Relaxed structures from a DFT study of the reaction AsH3(g) + Cl* → AsH2* + HCl(g) (exchange with a surface group; the two bonds swap partners) at a surface Si atom on Cl-covered Si(110)

They can include metastable forms, forms that only their symmetry keeps from distorting, and reference structures, such as a clean host or a free molecule. Many lattices were held, and may come from another functional. Learned potentials proposed many of the starting structures, and made any amorphous part.

A slab (1 As, 12 Cl, 15 H and 60 Si atoms), relaxed in r2SCAN+rVV10 with the first 24 atoms held:
88
Lattice="11.5311 0 0 0 10.8716 0 0 0 27.5" pbc="T T F"
H 0 0.499 6
H 3.844 0.499 6
H 7.687 0.499 6
H 1.922 3.578 6
H 5.766 3.578 6
H 9.609 3.578 6
H 0 5.934 6
H 3.844 5.934 6
H 7.687 5.934 6
H 1.922 9.014 6
H 5.766 9.014 6
H 9.609 9.014 6
Si 0 1.359 7.217
Si 3.844 1.359 7.217
Si 7.687 1.359 7.217
Si 1.922 2.718 7.217
Si 5.766 2.718 7.217
Si 9.609 2.718 7.217
Si 0 6.795 7.217
Si 3.844 6.795 7.217
Si 7.687 6.795 7.217
Si 1.922 8.154 7.217
Si 5.766 8.154 7.217
Si 9.609 8.154 7.217
Si 1.921 4.075 9.137
Si 5.766 4.076 9.136
Si 9.61 4.075 9.137
Si 0 5.432 9.118
Si 3.843 5.431 9.118
Si 7.688 5.432 9.118
Si 1.921 9.511 9.137
Si 5.765 9.511 9.136
Si 9.609 9.511 9.138
Si 0 10.867 9.119
Si 3.843 10.867 9.117
Si 7.688 10.867 9.118
Si 0 1.361 11.023
Si 3.844 1.364 11.018
Si 7.687 1.363 11.021
Si -0.001 6.798 11.022
Si 3.843 6.799 11.022
Si 7.687 6.798 11.022
Si 1.921 2.711 11.062
Si 5.766 2.713 11.062
Si 9.61 2.711 11.062
Si 1.921 8.147 11.062
Si 5.765 8.147 11.06
Si 9.609 8.147 11.063
Si -0.001 5.417 12.907
Si 3.842 5.415 12.907
Si 7.688 5.414 12.905
Si 3.842 10.849 12.898
Si 7.687 10.849 12.902
Si 11.53 10.849 12.908
Si 1.92 4.088 12.98
Si 5.764 4.089 12.981
Si 9.61 4.087 12.98
Si 1.92 9.521 12.983
Si 5.764 9.523 12.977
Si 9.608 9.521 12.984
Si 3.841 1.369 14.75
Si 7.687 1.367 14.756
Si 11.529 1.368 14.763
Si 1.92 2.66 14.847
Si 5.764 2.657 14.845
Si 9.607 2.661 14.847
Si -0.001 6.806 14.763
Si 3.845 6.806 14.762
Si 7.685 6.803 14.761
Si 5.766 8.098 14.846
Si 1.922 8.096 14.853
Si 9.606 8.095 14.854
Cl 3.832 0.359 16.526
Cl 7.695 0.367 16.538
Cl 11.526 0.36 16.542
Cl 0 5.797 16.541
Cl 3.853 5.806 16.544
Cl 7.676 5.8 16.542
Cl 1.929 3.269 16.808
Cl 5.759 3.26 16.809
Cl 9.598 3.27 16.809
Cl 1.919 8.702 16.816
Cl 5.771 8.722 16.8
Cl 9.6 8.7 16.816
H 4.625 1.698 19.538
H 6.806 1.691 19.528
As 5.713 0.656 19.724
H 5.722 0.867 21.229

A slab (1 As, 12 Cl, 15 H and 60 Si atoms), relaxed in r2SCAN+rVV10 with the first 24 atoms held:
88
Lattice="11.5311 0 0 0 10.8716 0 0 0 27.5" pbc="T T F"
H 0 0.499 6
H 3.844 0.499 6
H 7.687 0.499 6
H 1.922 3.578 6
H 5.766 3.578 6
H 9.609 3.578 6
H 0 5.934 6
H 3.844 5.934 6
H 7.687 5.934 6
H 1.922 9.014 6
H 5.766 9.014 6
H 9.609 9.014 6
Si 0 1.359 7.217
Si 3.844 1.359 7.217
Si 7.687 1.359 7.217
Si 1.922 2.718 7.217
Si 5.766 2.718 7.217
Si 9.609 2.718 7.217
Si 0 6.795 7.217
Si 3.844 6.795 7.217
Si 7.687 6.795 7.217
Si 1.922 8.154 7.217
Si 5.766 8.154 7.217
Si 9.609 8.154 7.217
Si 0 0.002 9.147
Si 1.934 4.08 9.119
Si 9.598 4.08 9.123
Si 0.003 5.414 9.089
Si 3.847 5.442 9.14
Si 1.929 9.512 9.141
Si 5.767 9.493 9.147
Si 9.597 9.52 9.108
Si 3.858 10.862 9.099
Si 7.671 10.87 9.108
Si 5.765 4.077 9.164
Si 7.68 5.441 9.154
Si 3.876 1.372 10.978
Si 7.657 1.374 10.999
Si 1.952 2.715 11.028
Si 9.584 2.719 11.038
Si 11.53 6.798 10.957
Si 9.602 8.124 10.986
Si 0.005 1.407 11.052
Si 5.769 2.76 11.138
Si 3.85 6.775 11.087
Si 7.675 6.765 11.119
Si 1.917 8.139 11.064
Si 5.764 8.124 11.082
Si 0.005 5.388 12.799
Si 9.647 9.577 12.801
Si 3.849 10.815 12.803
Si 7.67 10.802 12.824
Si 1.938 4.109 12.917
Si 9.591 4.106 12.937
Si 1.886 9.569 12.942
Si 11.526 0.062 12.973
Si 3.871 5.416 13.028
Si 5.756 9.469 13.013
Si 7.672 5.435 13.112
Si 5.769 4.021 13.197
Si 3.783 1.322 14.623
Si 0.026 6.78 14.609
Si 9.729 8.19 14.618
Si 7.671 1.287 14.672
Si 1.922 2.689 14.752
Si 9.527 2.671 14.767
Si 1.861 8.178 14.811
Si 11.496 1.451 14.891
Si 3.776 6.888 14.857
Si 7.813 6.968 14.943
Si 5.768 8.103 14.98
Si 5.727 2.48 15.075
Cl 3.428 0.098 16.218
Cl 11.527 5.68 16.333
Cl 7.889 0.194 16.394
Cl 10.133 9.131 16.379
Cl 2.134 3.354 16.683
Cl 9.208 3.478 16.653
H 7.136 4.65 16.697
Cl 5.933 5.132 16.654
Cl 3.358 6.145 16.734
Cl 1.627 8.742 16.779
Cl 0.032 0.872 16.86
Cl 8.432 6.608 16.907
Cl 5.682 8.817 16.908
H 5.442 0.889 17.545
As 5.863 2.345 17.542
H 4.439 2.824 17.729

A slab (1 As, 12 Cl, 15 H and 60 Si atoms), relaxed in r2SCAN+rVV10 with the first 24 atoms held:
88
Lattice="11.5311 0 0 0 10.8716 0 0 0 27.5" pbc="T T F"
H 0 0.499 6
H 3.844 0.499 6
H 7.687 0.499 6
H 1.922 3.578 6
H 5.766 3.578 6
H 9.609 3.578 6
H 0 5.934 6
H 3.844 5.934 6
H 7.687 5.934 6
H 1.922 9.014 6
H 5.766 9.014 6
H 9.609 9.014 6
Si 0 1.359 7.217
Si 3.844 1.359 7.217
Si 7.687 1.359 7.217
Si 1.922 2.718 7.217
Si 5.766 2.718 7.217
Si 9.609 2.718 7.217
Si 0 6.795 7.217
Si 3.844 6.795 7.217
Si 7.687 6.795 7.217
Si 1.922 8.154 7.217
Si 5.766 8.154 7.217
Si 9.609 8.154 7.217
Si 1.921 4.077 9.129
Si 5.765 4.079 9.126
Si 9.609 4.077 9.129
Si -0.001 5.433 9.126
Si 3.842 5.434 9.126
Si 7.687 5.434 9.126
Si 1.921 9.513 9.129
Si 5.765 9.514 9.129
Si 9.609 9.513 9.128
Si 0 10.87 9.126
Si 3.843 10.87 9.125
Si 7.688 10.87 9.126
Si 0.001 1.363 11.039
Si 3.844 1.364 11.036
Si 7.687 1.363 11.039
Si 1.922 2.713 11.046
Si 5.766 2.713 11.04
Si 9.61 2.712 11.045
Si 0 6.798 11.037
Si 3.843 6.8 11.038
Si 7.687 6.8 11.038
Si 1.921 8.148 11.044
Si 5.765 8.149 11.045
Si 9.609 8.148 11.043
Si 1.921 4.092 12.95
Si 5.766 4.094 12.941
Si 9.609 4.091 12.948
Si 0 5.419 12.935
Si 3.843 5.419 12.936
Si 7.688 5.419 12.936
Si 1.921 9.527 12.948
Si 5.765 9.527 12.95
Si 9.609 9.527 12.945
Si -0.001 10.855 12.938
Si 3.843 10.854 12.933
Si 7.687 10.853 12.936
Si 0 1.389 14.796
Si 3.843 1.389 14.789
Si 7.687 1.389 14.793
Si 1.922 2.683 14.811
Si 5.765 2.682 14.797
Si 9.609 2.683 14.81
Si 0 6.825 14.793
Si 3.844 6.823 14.795
Si 7.687 6.823 14.795
Si 1.922 8.117 14.808
Si 5.765 8.117 14.81
Si 9.609 8.118 14.805
Cl 0.001 0.563 16.667
Cl 3.851 0.562 16.66
Cl 7.678 0.568 16.667
Cl 1.927 3.445 16.712
Cl 5.764 3.457 16.693
Cl 9.602 3.452 16.706
Cl -0.001 5.991 16.66
Cl 3.841 5.993 16.665
Cl 7.688 5.998 16.666
Cl 1.924 8.887 16.705
Cl 5.765 8.884 16.708
Cl 9.605 8.894 16.699
H 5.715 0.455 19.347
H 4.298 2.099 19.443
As 5.7 1.841 19.968
H 5.155 1.293 21.278

A slab (1 As, 12 Cl, 15 H and 60 Si atoms), relaxed in r2SCAN+rVV10 with the first 24 atoms held:
88
Lattice="11.5311 0 0 0 10.8716 0 0 0 27.5" pbc="T T F"
H 0 0.499 6
H 3.844 0.499 6
H 7.687 0.499 6
H 1.922 3.578 6
H 5.766 3.578 6
H 9.609 3.578 6
H 0 5.934 6
H 3.844 5.934 6
H 7.687 5.934 6
H 1.922 9.014 6
H 5.766 9.014 6
H 9.609 9.014 6
Si 0 1.359 7.217
Si 3.844 1.359 7.217
Si 7.687 1.359 7.217
Si 1.922 2.718 7.217
Si 5.766 2.718 7.217
Si 9.609 2.718 7.217
Si 0 6.795 7.217
Si 3.844 6.795 7.217
Si 7.687 6.795 7.217
Si 1.922 8.154 7.217
Si 5.766 8.154 7.217
Si 9.609 8.154 7.217
Si 1.921 4.075 9.137
Si 5.765 4.076 9.136
Si 9.609 4.075 9.137
Si 0 5.431 9.119
Si 3.843 5.431 9.116
Si 7.688 5.431 9.116
Si 1.921 9.511 9.137
Si 5.765 9.512 9.137
Si 9.609 9.511 9.137
Si 0 10.867 9.118
Si 3.843 10.868 9.118
Si 7.688 10.868 9.118
Si 0 1.362 11.02
Si 3.844 1.364 11.02
Si 7.687 1.364 11.021
Si -0.001 6.796 11.024
Si 3.844 6.8 11.017
Si 7.687 6.8 11.017
Si 1.921 2.712 11.062
Si 5.766 2.714 11.062
Si 9.61 2.712 11.062
Si 1.92 8.147 11.061
Si 5.766 8.15 11.062
Si 9.61 8.147 11.062
Si 0 5.414 12.91
Si 3.843 5.415 12.898
Si 7.688 5.413 12.897
Si 0 10.851 12.904
Si 3.843 10.851 12.903
Si 7.688 10.853 12.906
Si 1.922 4.085 12.983
Si 5.765 4.089 12.982
Si 9.609 4.086 12.983
Si 1.921 9.524 12.979
Si 5.766 9.526 12.983
Si 9.609 9.523 12.982
Si 3.843 6.806 14.75
Si 7.688 6.806 14.748
Si -0.001 1.367 14.761
Si 3.844 1.368 14.759
Si 7.685 1.371 14.762
Si 0.001 6.806 14.765
Si 1.923 8.098 14.847
Si 5.765 8.096 14.848
Si 1.922 2.658 14.852
Si 5.763 2.663 14.85
Si 9.609 2.66 14.853
Si 9.609 8.097 14.85
Cl 3.852 0.36 16.537
Cl 7.678 0.366 16.541
Cl 11.528 0.357 16.538
Cl 0.006 5.808 16.549
Cl 3.841 5.792 16.523
Cl 7.687 5.789 16.52
Cl 1.924 3.266 16.814
Cl 5.759 3.273 16.81
Cl 9.616 3.27 16.813
Cl 1.929 8.705 16.81
Cl 5.768 8.691 16.815
Cl 9.596 8.701 16.813
H 4.723 6.917 19.481
H 6.89 7.107 19.619
As 5.887 5.971 19.723
H 5.779 6.147 21.23

A slab (1 As, 11 Cl, 14 H and 60 Si atoms), relaxed in r2SCAN+rVV10 with the first 24 atoms held:
86
Lattice="11.5311 0 0 0 10.8716 0 0 0 27.5" pbc="T T F"
H 0 0.499 6
H 3.844 0.499 6
H 7.687 0.499 6
H 1.922 3.578 6
H 5.766 3.578 6
H 9.609 3.578 6
H 0 5.934 6
H 3.844 5.934 6
H 7.687 5.934 6
H 1.922 9.014 6
H 5.766 9.014 6
H 9.609 9.014 6
Si 0 1.359 7.217
Si 3.844 1.359 7.217
Si 7.687 1.359 7.217
Si 1.922 2.718 7.217
Si 5.766 2.718 7.217
Si 9.609 2.718 7.217
Si 0 6.795 7.217
Si 3.844 6.795 7.217
Si 7.687 6.795 7.217
Si 1.922 8.154 7.217
Si 5.766 8.154 7.217
Si 9.609 8.154 7.217
Si 1.921 4.076 9.136
Si 5.765 4.072 9.146
Si 9.611 4.076 9.138
Si 0 5.435 9.118
Si 3.844 5.429 9.113
Si 7.686 5.43 9.116
Si 1.925 9.508 9.143
Si 5.765 9.511 9.136
Si 9.608 9.508 9.141
Si 0.001 10.863 9.115
Si 3.844 10.867 9.117
Si 7.687 10.864 9.109
Si 0.002 1.359 11.015
Si 3.846 1.363 11.019
Si 7.684 1.367 10.999
Si 0 6.808 11.017
Si 3.848 6.792 11.015
Si 7.682 6.795 11.019
Si 1.923 2.709 11.058
Si 5.766 2.716 11.081
Si 9.61 2.709 11.061
Si 1.93 8.148 11.077
Si 5.763 8.149 11.062
Si 9.603 8.149 11.074
Si 3.844 0.001 12.916
Si 0.001 5.411 12.885
Si 3.858 5.393 12.886
Si 7.68 5.406 12.9
Si 0.003 10.841 12.893
Si 7.676 10.866 12.878
Si 1.921 4.086 12.977
Si 5.773 4.052 13.039
Si 9.61 4.088 12.981
Si 1.933 9.521 13.008
Si 5.759 9.534 12.978
Si 9.6 9.537 12.993
Si 7.66 1.384 14.727
Si 11.529 1.357 14.742
Si 3.859 6.788 14.729
Si 7.695 6.819 14.735
Si 11.528 6.792 14.74
Si 3.87 1.395 14.775
Si 9.6 2.645 14.838
Si 1.918 2.652 14.839
Si 5.767 8.101 14.841
Si 1.928 8.067 14.871
Si 9.62 8.102 14.859
Si 5.77 2.717 15.001
Cl 7.808 0.189 16.388
Cl 0.011 0.301 16.495
Cl 3.745 0.27 16.484
Cl 3.912 5.697 16.471
Cl 11.486 5.74 16.492
Cl 7.682 5.783 16.499
Cl 1.835 3.248 16.812
Cl 9.557 3.211 16.821
Cl 5.742 8.674 16.818
Cl 1.916 8.595 16.86
Cl 9.66 8.609 16.854
As 5.867 3.256 17.351
H 4.37 3.068 17.492
H 6.078 1.771 17.607
